Relaxed crystal structures

La4O4S3 (Amm2), relaxed in r2SCAN+rVV10:
{"group": "Amm2", "cell": {"a": 8.437, "b": 4.027, "c": 12.839}, "sites": [["La", "2a", 0, 0, 0], ["La", "2b", 0.5, 0, 0.0195], ["La", "4c", 0.2347, 0, 0.6951], ["O", "2a", 0, 0, 0.5924], ["O", "2b", 0.5, 0, 0.6223], ["O", "4c", 0.2433, 0, 0.093], ["S", "2a", 0, 0, 0.316], ["S", "4c", 0.3723, 0, 0.3585]]}

Y4O4S3 (Amm2), relaxed in r2SCAN+rVV10:
{"group": "Amm2", "cell": {"a": 8.128, "b": 3.765, "c": 12.022}, "sites": [["Y", "2a", 0, 0, 0], ["Y", "2b", 0.5, 0, 0.0181], ["Y", "4c", 0.2356, 0, 0.6876], ["O", "2a", 0, 0, 0.5927], ["O", "2b", 0.5, 0, 0.6212], ["O", "4c", 0.2448, 0, 0.0859], ["S", "2a", 0, 0, 0.317], ["S", "4c", 0.3677, 0, 0.3531]]}
